Relaxed structures from a DFT study of interstitial C at the coincidence interface of tetragonal MoSi2(110) with Ru(0001)

They can include metastable forms and reference structures, such as a clean host or a free molecule. Learned potentials proposed many of the starting structures, and made any amorphous part.

A slab (CMo42Ru76Si84), relaxed in r2SCAN with the first 40 atoms held:
203
Lattice="11.2827 3.9183 0 2.2264 11.755 0 0 0 32.8" pbc="T T F"
Ru 11.174 4.045 12.641
Ru 4.517 6.763 12.632
Ru 7.718 11.385 12.621
Ru 8.414 4.146 12.697
Ru 5.794 4.339 12.726
Ru 3.049 4.601 12.699
Ru 10.044 6.391 12.733
Ru 10.327 11.201 12.713
Ru 9.198 13.716 12.724
Ru 4.152 2.087 12.823
Ru 1.459 2.294 12.751
Ru 1.868 7.049 12.75
Ru 11.603 8.72 12.773
Ru 8.821 8.961 12.766
Ru 7.291 6.722 12.864
Ru 6.128 9.218 12.923
Ru 3.401 9.275 12.852
Ru 4.854 11.588 12.882
Ru 11.992 13.379 12.906
Si 9.343 4.796 14.847
Si 4.746 4.825 14.857
Si 2.537 6.048 14.893
Si 11.501 6.079 14.883
Si 4.74 10 14.894
Si 9.266 10.03 14.899
Si 9.257 12.56 14.854
Si 2.491 0.957 14.975
Mo 2.497 3.477 15.039
Mo 4.809 7.426 15.013
Si 2.464 8.647 14.961
Si 7.117 8.63 14.982
Mo 2.495 11.251 15.018
Mo 6.958 11.342 15.02
Mo 11.532 11.267 15.026
Si 4.84 2.19 15.078
Mo 7.038 3.479 15.077
Si 7.064 5.976 15.079
Mo 9.29 7.379 15.06
Si 11.446 14.008 15.076
Si 11.501 8.676 15.174
Ru 1.372 0.729 6.511
Ru 5.635 2.796 6.507
Ru 2.915 2.999 6.505
Ru 9.91 4.867 6.519
Ru 7.189 5.071 6.51
Ru 4.447 5.258 6.515
Ru 1.715 5.476 6.505
Ru 11.455 7.127 6.506
Ru 8.716 7.33 6.509
Ru 5.991 7.542 6.511
Ru 3.256 7.749 6.511
Ru 10.263 9.6 6.507
Ru 7.521 9.809 6.51
Ru 4.792 10.016 6.5
Ru 2.057 10.22 6.51
Ru 11.8 11.878 6.505
Ru 9.079 12.08 6.518
Ru 6.333 12.277 6.51
Ru 10.61 14.334 6.508
Ru 4.211 2.101 8.541
Ru 1.479 2.312 8.54
Ru 11.229 3.955 8.535
Ru 8.477 4.163 8.547
Ru 5.771 4.367 8.541
Ru 3.005 4.572 8.527
Ru 10.03 6.458 8.531
Ru 7.293 6.657 8.547
Ru 4.568 6.859 8.534
Ru 1.827 7.06 8.541
Ru 11.568 8.707 8.527
Ru 8.835 8.914 8.539
Ru 6.091 9.121 8.54
Ru 3.371 9.335 8.532
Ru 10.39 11.171 8.528
Ru 7.628 11.384 8.539
Ru 4.909 11.586 8.538
Ru 11.926 13.449 8.547
Ru 9.183 13.671 8.54
Ru 1.383 0.717 10.646
Ru 2.902 2.999 10.631
Ru 9.895 4.87 10.58
Ru 4.45 5.242 10.569
Ru 8.72 7.341 10.646
Ru 3.259 7.77 10.639
Ru 7.504 9.788 10.649
Ru 11.8 11.87 10.638
Ru 9.089 12.091 10.574
Ru 5.611 2.781 10.663
Ru 7.18 5.116 10.667
Ru 1.713 5.489 10.664
Ru 11.46 7.13 10.671
Ru 5.987 7.553 10.669
Ru 10.257 9.593 10.675
Ru 4.79 10.015 10.657
Ru 2.063 10.216 10.676
Ru 6.318 12.282 10.669
Ru 10.644 14.311 10.664
Si 3.642 4.121 17.242
Si 8.168 4.117 17.249
Si 3.656 6.746 17.22
Si 5.896 8.043 17.247
Si 5.881 10.655 17.227
Si 10.406 10.656 17.245
Si 3.611 11.945 17.231
Si 8.122 11.957 17.227
Si 12.65 11.951 17.247
Mo 3.638 1.515 17.257
Si 1.383 2.815 17.252
Si 5.927 2.827 17.282
Mo 1.396 5.432 17.264
Mo 5.895 5.434 17.27
Mo 10.424 5.419 17.272
Si 8.169 6.735 17.267
Si 10.382 8.027 17.3
Mo 3.637 9.339 17.251
Mo 8.139 9.36 17.256
Mo 10.394 13.244 17.263
Si 12.667 14.566 17.259
Si 4.766 2.155 19.517
Mo 2.518 3.47 19.519
Mo 7.038 3.467 19.524
Si 4.783 4.782 19.521
Si 9.302 4.777 19.516
Si 2.507 6.079 19.523
Si 7.016 6.076 19.515
Si 11.533 6.07 19.512
Mo 4.768 7.388 19.521
Mo 9.28 7.39 19.528
Si 2.517 8.697 19.509
Si 7.031 8.706 19.514
Si 11.554 8.702 19.521
Si 4.75 9.993 19.508
Si 9.264 9.998 19.522
Mo 2.496 11.3 19.52
Mo 7.011 11.308 19.518
Mo 11.532 11.302 19.523
Si 4.758 12.614 19.516
Si 9.276 12.613 19.523
Si 11.51 13.904 19.514
Mo 3.652 1.51 21.775
Si 1.395 2.818 21.775
Si 5.918 2.819 21.783
Si 3.641 4.119 21.777
Si 8.156 4.117 21.785
Mo 1.384 5.429 21.776
Mo 5.905 5.43 21.775
Mo 10.416 5.426 21.773
Si 3.651 6.743 21.777
Si 8.163 6.739 21.787
Si 5.89 8.04 21.78
Si 10.402 8.037 21.786
Mo 3.632 9.347 21.775
Mo 8.153 9.351 21.786
Si 5.895 10.66 21.785
Si 10.415 10.658 21.79
Si 3.614 11.951 21.776
Si 8.13 11.953 21.788
Si 12.651 11.952 21.786
Mo 10.392 13.26 21.785
Si 12.656 14.571 21.779
Mo 2.519 3.47 24.001
Mo 7.036 3.473 24.03
Si 2.512 6.069 24.047
Mo 4.78 7.396 24.017
Mo 9.285 7.384 24.031
Mo 2.485 11.298 24.016
Mo 7 11.316 24.041
Mo 11.547 11.297 24.041
Si 4.752 12.625 24.046
Si 4.757 2.167 24.056
Si 4.793 4.797 24.056
Si 9.298 4.78 24.063
Si 7.022 6.077 24.064
Si 11.527 6.06 24.056
Si 2.522 8.696 24.062
Si 7.043 8.714 24.068
Si 11.563 8.69 24.058
Si 4.742 9.999 24.062
Si 9.272 9.997 24.082
Si 9.274 12.616 24.081
Si 11.504 13.899 24.067
Mo 3.588 1.547 26.197
Mo 1.45 5.394 26.198
Mo 10.401 5.407 26.214
Mo 5.92 5.451 26.214
Mo 3.632 9.348 26.214
Mo 8.21 9.416 26.243
Mo 10.337 13.198 26.242
Si 1.375 2.842 26.272
Si 5.915 2.874 26.307
Si 8.146 4.046 26.306
Si 3.663 4.098 26.272
Si 3.685 6.755 26.28
Si 8.175 6.812 26.307
Si 10.406 7.984 26.308
Si 5.916 8.056 26.278
Si 5.85 10.707 26.335
Si 3.58 11.94 26.279
Si 12.697 11.907 26.335
Si 12.632 14.557 26.277
Si 10.645 10.51 26.38
Si 7.902 12.105 26.381
C 9.274 11.307 27.181
